Relaxed surfaces of NNaTa4Ti9S25 (P1)

Miller indices refer to the conventional cell with roughly a = 12.3 Å, b = 12.3 Å, c = 6.7 Å, alpha = 90.0°, beta = 90.0°, gamma = 120.0°. A slab's termination, or an adsorbate's site, needn't be the most stable one. Unless it was free, the lattice is the bulk crystal's, which may come from another functional.

A (001) slab (2 N, 2 Na, 50 S, 8 Ta and 18 Ti atoms), relaxed in r2SCAN with the first 27 atoms held:
80
Lattice="12.2703 0 0 6.1286 10.6305 0 0 0 26.4533" pbc="T T F"
Na 12.735 5.179 12.276
S 3.272 0.804 14.205
S 6.627 1.614 14.177
S 9.94 2.417 14.215
S 13.206 3.21 14.22
S 4.231 4.083 14.184
S 7.561 4.926 14.184
S 10.839 5.73 14.22
S 14.172 6.546 14.216
S 5.219 7.388 14.208
S 8.465 8.21 14.203
S 11.801 8.989 14.205
S 15.153 9.815 14.198
N 6.133 10.614 14.883
Ti 5.238 0.245 15.638
Ta 11.816 1.772 15.623
Ta 6.14 3.535 15.624
Ti 12.743 5.195 15.641
Ti 3.781 5.977 15.645
Ti 10.366 7.659 15.639
Ti 13.693 8.486 15.628
Ta 17.044 9.309 15.63
Ta 7.934 10.092 15.625
Ti 8.488 1.117 15.657
Ti 2.887 2.687 15.658
Ti 9.405 4.401 15.653
Ti 7.068 6.792 15.678
S 3.275 0.799 7.545
S 6.624 1.617 7.538
S 9.93 2.418 7.544
S 13.206 3.21 7.506
S 4.237 4.084 7.523
S 7.55 4.93 7.529
S 10.834 5.735 7.508
S 14.171 6.553 7.507
S 5.219 7.4 7.544
S 8.454 8.211 7.536
S 11.8 9.003 7.537
S 15.155 9.828 7.537
N 6.138 10.615 8.214
Ta 11.832 1.793 8.918
Ti 12.742 5.195 8.858
Ti 10.378 7.638 8.947
Ti 13.69 8.464 8.942
Ti 5.235 0.239 8.991
Ti 8.491 1.112 9.009
Ti 2.863 2.699 8.977
Ta 6.135 3.541 8.976
Ti 9.428 4.415 8.963
Ti 3.756 5.995 8.956
Ti 7.07 6.797 9.019
Ta 17.046 9.322 8.962
Ta 7.94 10.093 8.962
S 14.632 4.649 10.349
S 12.273 7.09 10.342
S 4.717 2.167 10.424
S 8.038 3.011 10.423
S 11.338 3.797 10.351
S 5.645 5.456 10.427
S 8.99 6.263 10.398
S 15.58 7.92 10.398
S 9.888 9.531 10.407
S 13.207 10.34 10.401
S 10.341 0.566 10.503
S 1.457 1.411 10.494
S 6.622 8.665 10.52
S 4.735 2.159 17.09
S 8.03 2.998 17.093
S 11.33 3.785 17.079
S 14.652 4.64 17.076
S 5.659 5.444 17.096
S 8.983 6.26 17.076
S 12.272 7.102 17.07
S 15.587 7.92 17.074
S 9.888 9.542 17.076
S 13.204 10.353 17.067
S 10.332 0.553 17.179
S 1.463 1.397 17.173
S 6.624 8.661 17.184
Na 12.741 5.175 18.983

A (001) slab (2 N, 2 Na, 50 S, 8 Ta and 18 Ti atoms), relaxed in r2SCAN with the first 27 atoms held:
80
Lattice="12.2703 0 0 6.1286 10.6305 0 0 0 26.5352" pbc="T T F"
Ti 5.231 0.25 10.811
Ti 8.481 1.121 10.831
Ta 11.809 1.777 10.797
Ti 2.88 2.691 10.831
Ta 6.133 3.54 10.798
Ti 9.398 4.405 10.826
Ti 12.736 5.199 10.814
Ti 3.774 5.982 10.818
Ti 10.359 7.664 10.813
Ti 13.686 8.491 10.802
Ta 17.037 9.314 10.803
Ta 7.927 10.097 10.799
Ti 7.061 6.796 10.851
S 11.322 3.791 12.233
S 14.648 4.643 12.228
S 8.975 6.264 12.245
S 12.265 7.109 12.222
S 15.577 7.926 12.245
S 9.882 9.543 12.248
S 13.197 10.359 12.239
S 1.458 1.404 12.344
S 4.726 2.164 12.264
S 8.024 3.002 12.267
S 5.653 5.452 12.27
S 10.323 0.559 12.352
S 6.617 8.664 12.358
Na 12.735 5.179 14.177
Na 12.726 5.184 7.47
S 3.265 0.806 9.376
S 6.619 1.62 9.35
S 9.935 2.426 9.384
S 13.201 3.216 9.37
S 4.226 4.088 9.355
S 7.553 4.93 9.357
S 10.831 5.736 9.371
S 14.164 6.545 9.366
S 5.209 7.394 9.38
S 8.456 8.212 9.374
S 11.797 8.995 9.375
S 15.145 9.822 9.369
N 6.127 10.621 10.052
S 6.616 1.609 16.033
S 3.258 0.81 16.067
S 9.939 2.417 16.077
S 13.197 3.223 16.112
S 4.215 4.084 16.057
S 7.566 4.917 16.051
S 10.848 5.722 16.122
S 14.15 6.529 16.121
S 5.199 7.378 16.072
S 8.469 8.201 16.068
S 11.796 8.976 16.077
S 15.13 9.803 16.061
N 18.391 10.622 16.745
Ti 5.221 0.234 17.493
Ti 8.48 1.099 17.508
Ta 11.803 1.789 17.504
Ti 2.861 2.706 17.541
Ta 6.132 3.531 17.474
Ti 9.428 4.386 17.534
Ti 3.749 5.972 17.536
Ti 7.068 6.791 17.524
Ti 10.381 7.645 17.53
Ti 13.668 8.459 17.524
Ta 17.037 9.313 17.472
Ta 7.922 10.095 17.469
Ti 12.733 5.188 17.619
S 4.731 2.157 18.941
S 8.018 2.985 18.944
S 5.661 5.439 18.946
S 8.967 6.255 18.934
S 15.585 7.921 18.938
S 9.876 9.547 18.932
S 13.19 10.355 18.924
S 10.312 0.542 19.033
S 1.457 1.388 19.034
S 11.319 3.774 18.965
S 14.645 4.632 18.959
S 12.26 7.102 18.959
S 6.615 8.656 19.025

A (001) slab (2 N, 2 Na, 50 S, 8 Ta and 18 Ti atoms), relaxed in RPBE with the first 40 atoms held:
80
Lattice="12.3755 0 0 6.1805 10.7206 0 0 0 27.6531" pbc="T T F"
S 6.667 1.655 6.235
S 13.299 3.27 6.245
S 4.249 4.144 6.239
S 7.608 4.992 6.235
S 10.924 5.803 6.245
S 14.269 6.621 6.245
S 8.521 8.303 6.243
S 15.267 9.926 6.245
S 3.281 0.836 6.251
S 10.014 2.465 6.262
S 5.239 7.483 6.253
S 11.891 9.09 6.253
N 12.369 0.016 6.93
Ti 12.837 5.263 7.644
Ti 5.266 0.259 7.707
Ti 8.552 1.147 7.726
Ta 11.922 1.835 7.667
Ti 2.87 2.746 7.718
Ta 6.172 3.595 7.689
Ti 9.501 4.479 7.706
Ti 3.76 6.065 7.703
Ti 7.11 6.879 7.734
Ti 10.459 7.72 7.692
Ti 13.788 8.551 7.689
Ta 17.176 9.426 7.679
Ta 7.994 10.198 7.676
S 11.425 3.854 9.141
S 14.738 4.713 9.139
S 9.045 6.339 9.145
S 12.364 7.166 9.135
S 15.707 8.016 9.148
S 9.955 9.641 9.145
S 13.301 10.457 9.14
S 10.409 0.587 9.248
S 1.461 1.434 9.246
S 4.751 2.208 9.16
S 8.084 3.054 9.16
S 5.687 5.52 9.164
S 6.665 8.76 9.252
Na 12.827 5.211 11.432
S 3.306 0.702 13.778
S 6.695 1.526 13.751
S 10.043 2.335 13.789
S 13.324 3.139 13.769
S 4.28 4.014 13.756
S 7.633 4.866 13.754
S 10.948 5.678 13.761
S 14.298 6.49 13.759
S 5.272 7.357 13.779
S 8.546 8.179 13.773
S 11.918 8.966 13.777
S 15.3 9.796 13.771
N 6.201 10.601 14.461
Ti 5.295 0.144 15.226
Ti 8.579 1.017 15.245
Ta 11.936 1.682 15.206
Ti 2.91 2.606 15.237
Ta 6.2 3.46 15.208
Ti 9.495 4.338 15.226
Ti 12.867 5.139 15.181
Ti 3.824 5.932 15.222
Ti 10.471 7.614 15.218
Ti 13.821 8.456 15.208
Ta 17.206 9.286 15.221
Ta 8.022 10.069 15.218
Ti 7.141 6.751 15.265
S 4.782 2.079 16.692
S 8.109 2.924 16.691
S 11.439 3.72 16.663
S 14.784 4.583 16.662
S 5.716 5.388 16.696
S 9.076 6.208 16.673
S 12.39 7.055 16.657
S 15.731 7.883 16.675
S 9.985 9.516 16.681
S 13.329 10.333 16.671
S 10.436 0.457 16.786
S 1.487 1.31 16.779
S 6.693 8.63 16.796
Na 12.856 5.112 18.604

A (001) slab (2 N, 2 Na, 50 S, 8 Ta and 18 Ti atoms), relaxed in RPBE with the first 40 atoms held:
80
Lattice="12.3755 0 0 6.1805 10.7206 0 0 0 27.6531" pbc="T T F"
Na 12.853 5.118 6.556
S 10.431 0.456 8.398
S 1.485 1.307 8.4
S 6.688 8.631 8.394
S 4.782 2.078 8.486
S 8.107 2.924 8.485
S 11.435 3.714 8.495
S 14.786 4.578 8.494
S 5.714 5.387 8.482
S 9.071 6.207 8.505
S 12.385 7.059 8.503
S 15.729 7.885 8.505
S 9.979 9.518 8.502
S 13.325 10.335 8.51
Ti 8.574 1.028 9.935
Ti 2.914 2.61 9.936
Ti 9.503 4.34 9.947
Ti 3.805 5.922 9.949
Ti 7.129 6.745 9.92
Ti 5.295 0.143 9.954
Ta 11.937 1.694 9.969
Ta 6.199 3.462 9.969
Ti 12.863 5.132 9.954
Ti 10.472 7.612 9.954
Ti 13.817 8.447 9.964
Ta 17.199 9.293 9.968
Ta 8.013 10.071 9.971
N 6.196 10.607 10.723
S 3.305 0.71 11.403
S 6.694 1.526 11.432
S 10.038 2.334 11.391
S 13.32 3.144 11.404
S 4.274 4.014 11.423
S 7.634 4.865 11.425
S 10.955 5.672 11.409
S 14.291 6.488 11.411
S 5.269 7.351 11.4
S 8.547 8.179 11.407
S 11.912 8.961 11.402
S 15.292 9.793 11.41
Na 12.827 5.211 13.721
S 10.409 0.587 15.905
S 1.461 1.434 15.907
S 6.665 8.76 15.901
S 4.751 2.208 15.993
S 8.084 3.054 15.993
S 11.425 3.854 16.012
S 14.738 4.713 16.014
S 5.687 5.52 15.989
S 9.045 6.339 16.008
S 12.364 7.166 16.018
S 15.707 8.016 16.005
S 9.955 9.641 16.008
S 13.301 10.457 16.013
Ti 5.266 0.259 17.447
Ti 8.552 1.147 17.427
Ti 2.87 2.746 17.435
Ti 9.501 4.479 17.447
Ti 3.76 6.065 17.45
Ti 7.11 6.879 17.419
Ta 11.922 1.835 17.486
Ta 6.172 3.595 17.464
Ti 12.837 5.263 17.509
Ti 10.459 7.72 17.461
Ti 13.788 8.551 17.464
Ta 17.176 9.426 17.474
Ta 7.994 10.198 17.477
N 12.369 0.016 18.223
S 3.281 0.836 18.902
S 6.667 1.655 18.918
S 10.014 2.465 18.891
S 13.299 3.27 18.908
S 4.249 4.144 18.914
S 7.608 4.992 18.918
S 10.924 5.803 18.909
S 14.269 6.621 18.908
S 5.239 7.483 18.9
S 8.521 8.303 18.91
S 11.891 9.09 18.9
S 15.267 9.926 18.908

A (001) slab with H added as an adsorbate (1 H, 2 N, 2 Na, 50 S, 8 Ta and 18 Ti atoms), relaxed in RPBE with the first 40 atoms held:
81
Lattice="6.1805 10.7206 0 -12.3755 0 0 0 0 27.6531" pbc="T T F"
Na 0.477 5.118 6.556
S -1.944 0.456 8.398
S -10.89 1.307 8.4
S -5.688 8.631 8.394
S -7.593 2.078 8.486
S -4.269 2.924 8.485
S -0.941 3.714 8.495
S 2.41 4.578 8.494
S -6.661 5.387 8.482
S -3.304 6.207 8.505
S 0.01 7.059 8.503
S 3.354 7.885 8.505
S -2.396 9.518 8.502
S 0.95 10.335 8.51
Ti -3.802 1.028 9.935
Ti -9.461 2.61 9.936
Ti -2.872 4.34 9.947
Ti -8.571 5.922 9.949
Ti -5.247 6.745 9.92
Ti -7.08 0.143 9.954
Ta -0.438 1.694 9.969
Ta -6.177 3.462 9.969
Ti 0.488 5.132 9.954
Ti -1.903 7.612 9.954
Ti 1.441 8.447 9.964
Ta 4.824 9.293 9.968
Ta -4.362 10.071 9.971
N -6.18 10.607 10.723
S -9.071 0.71 11.403
S -5.682 1.526 11.432
S -2.337 2.334 11.391
S 0.945 3.144 11.404
S -8.101 4.014 11.423
S -4.742 4.865 11.425
S -1.421 5.672 11.409
S 1.916 6.488 11.411
S -7.107 7.351 11.4
S -3.828 8.179 11.407
S -0.463 8.961 11.402
S 2.917 9.793 11.41
Na 0.454 5.236 13.724
S -1.965 0.552 15.933
S -10.953 1.395 15.932
S -5.731 8.753 15.924
S -7.642 2.18 16.009
S -4.306 3.023 16.009
S -0.975 3.84 16.009
S 2.341 4.689 16.027
S -6.706 5.493 16.004
S -3.34 6.31 16.023
S -0.03 7.138 16.039
S 3.297 7.969 15.993
S -2.411 9.607 15.993
S 0.903 10.421 16.029
Ti -3.841 1.091 17.437
Ti -9.543 2.727 17.439
Ti -5.265 6.868 17.429
Ta 4.717 9.313 17.436
Ta -4.288 10.162 17.433
Ti -7.111 0.251 17.477
Ta -0.516 1.898 17.471
Ta -6.22 3.572 17.47
Ti -2.91 4.452 17.473
Ti 0.444 5.247 17.536
Ti -8.627 6.013 17.479
Ti -1.922 7.677 17.495
Ti 1.372 8.513 17.499
N 6.155 10.712 18.336
S -9.121 0.811 18.924
S -5.733 1.629 18.938
S -2.384 2.427 18.923
S 0.907 3.234 18.932
S -8.139 4.118 18.934
S -4.785 4.958 18.937
S -1.477 5.776 18.939
S 1.876 6.582 18.939
S -7.145 7.462 18.922
S -3.881 8.282 18.927
S -0.498 9.066 18.932
S 2.88 9.899 18.928
H 6.164 10.695 19.363

A (001) slab with H added as an adsorbate (1 H, 2 N, 2 Na, 50 S, 8 Ta and 18 Ti atoms), relaxed in RPBE with the first 40 atoms held:
81
Lattice="6.1805 10.7206 0 -12.3755 0 0 0 0 27.6531" pbc="T T F"
Na 0.477 5.118 6.556
S -1.944 0.456 8.398
S -10.89 1.307 8.4
S -5.688 8.631 8.394
S -7.593 2.078 8.486
S -4.269 2.924 8.485
S -0.941 3.714 8.495
S 2.41 4.578 8.494
S -6.661 5.387 8.482
S -3.304 6.207 8.505
S 0.01 7.059 8.503
S 3.354 7.885 8.505
S -2.396 9.518 8.502
S 0.95 10.335 8.51
Ti -3.802 1.028 9.935
Ti -9.461 2.61 9.936
Ti -2.872 4.34 9.947
Ti -8.571 5.922 9.949
Ti -5.247 6.745 9.92
Ti -7.08 0.143 9.954
Ta -0.438 1.694 9.969
Ta -6.177 3.462 9.969
Ti 0.488 5.132 9.954
Ti -1.903 7.612 9.954
Ti 1.441 8.447 9.964
Ta 4.824 9.293 9.968
Ta -4.362 10.071 9.971
N -6.18 10.607 10.723
S -9.071 0.71 11.403
S -5.682 1.526 11.432
S -2.337 2.334 11.391
S 0.945 3.144 11.404
S -8.101 4.014 11.423
S -4.742 4.865 11.425
S -1.421 5.672 11.409
S 1.916 6.488 11.411
S -7.107 7.351 11.4
S -3.828 8.179 11.407
S -0.463 8.961 11.402
S 2.917 9.793 11.41
Na 0.438 5.23 13.735
S -1.941 0.54 15.919
S -10.901 1.399 15.913
S -5.688 8.714 15.902
S -7.623 2.211 15.982
S -4.284 3.009 16.001
S -0.94 3.807 16.02
S 2.384 4.674 16.014
S -6.671 5.478 15.982
S -3.348 6.253 15.992
S 3.397 7.958 15.986
S -0.007 7.142 16.077
S -2.381 9.59 16.056
S 0.917 10.404 16.086
Ti -7.146 0.427 17.444
Ti -3.823 1.086 17.431
Ti -2.042 7.541 17.446
Ti 1.618 8.45 17.433
Ta -0.428 1.788 17.493
Ti -9.528 2.746 17.451
Ta -6.172 3.612 17.494
Ti -2.872 4.36 17.47
Ti 0.47 5.232 17.494
Ti -8.56 5.98 17.475
Ti -5.275 6.827 17.453
Ta 4.89 9.397 17.483
Ta -4.325 10.152 17.46
N -6.169 10.696 18.247
S -0.47 9.045 18.791
S -9.077 0.816 18.921
S -5.701 1.628 18.945
S -2.345 2.413 18.908
S 0.936 3.235 18.924
S -1.45 5.743 18.922
S 1.925 6.577 18.919
S -7.107 7.442 18.924
S -3.838 8.251 18.933
S 2.929 9.871 18.911
S -8.116 4.114 18.95
S -4.751 4.937 18.964
H -0.474 9.019 20.145

A (001) slab with OH added as an adsorbate (1 H, 2 N, 2 Na, 1 O, 50 S, 8 Ta and 18 Ti atoms), relaxed in RPBE with the first 40 atoms held:
82
Lattice="6.1805 10.7206 0 -12.3755 0 0 0 0 27.6531" pbc="T T F"
Na 0.477 5.118 6.556
S -1.944 0.456 8.398
S -10.89 1.307 8.4
S -5.688 8.631 8.394
S -7.593 2.078 8.486
S -4.269 2.924 8.485
S -0.941 3.714 8.495
S 2.41 4.578 8.494
S -6.661 5.387 8.482
S -3.304 6.207 8.505
S 0.01 7.059 8.503
S 3.354 7.885 8.505
S -2.396 9.518 8.502
S 0.95 10.335 8.51
Ti -3.802 1.028 9.935
Ti -9.461 2.61 9.936
Ti -2.872 4.34 9.947
Ti -8.571 5.922 9.949
Ti -5.247 6.745 9.92
Ti -7.08 0.143 9.954
Ta -0.438 1.694 9.969
Ta -6.177 3.462 9.969
Ti 0.488 5.132 9.954
Ti -1.903 7.612 9.954
Ti 1.441 8.447 9.964
Ta 4.824 9.293 9.968
Ta -4.362 10.071 9.971
N -6.18 10.607 10.723
S -9.071 0.71 11.403
S -5.682 1.526 11.432
S -2.337 2.334 11.391
S 0.945 3.144 11.404
S -8.101 4.014 11.423
S -4.742 4.865 11.425
S -1.421 5.672 11.409
S 1.916 6.488 11.411
S -7.107 7.351 11.4
S -3.828 8.179 11.407
S -0.463 8.961 11.402
S 2.917 9.793 11.41
Na 0.463 5.27 13.732
S -2.006 0.693 15.918
S -4.323 3.162 15.992
S -0.968 3.949 16.01
S -6.683 5.649 16.035
S -0.034 7.249 16.03
S 3.313 8.104 16.009
S 0.879 10.556 16.028
S -7.659 2.298 16.064
S 2.358 4.766 16.054
S -3.359 6.456 16.061
S -10.888 1.379 16.245
S -5.613 8.963 16.239
S -2.593 9.782 16.361
Ti -3.896 1.239 17.424
Ti -7.127 0.315 17.52
Ta -0.565 1.974 17.54
Ti -9.535 2.85 17.543
Ta -6.213 3.691 17.469
Ti -2.89 4.58 17.453
Ti 0.459 5.346 17.525
Ti -8.615 6.16 17.474
Ti -5.293 6.998 17.54
Ti -1.913 7.799 17.514
Ti 1.402 8.615 17.46
Ta 4.703 9.548 17.529
Ta -4.498 10.335 18.246
N -0.281 0.191 18.33
S -5.696 1.774 18.949
S -2.443 2.586 18.928
S -1.45 5.85 18.933
S 1.87 6.717 18.918
S -0.452 9.156 18.948
S 2.798 10.031 18.941
S 0.88 3.406 18.961
S -8.114 4.284 18.953
S -4.773 5.037 18.951
S -7.211 7.569 18.958
S -8.876 1.085 19.085
S -3.756 8.137 19.082
O -4.922 10.458 20.166
H -4.236 10.255 20.823
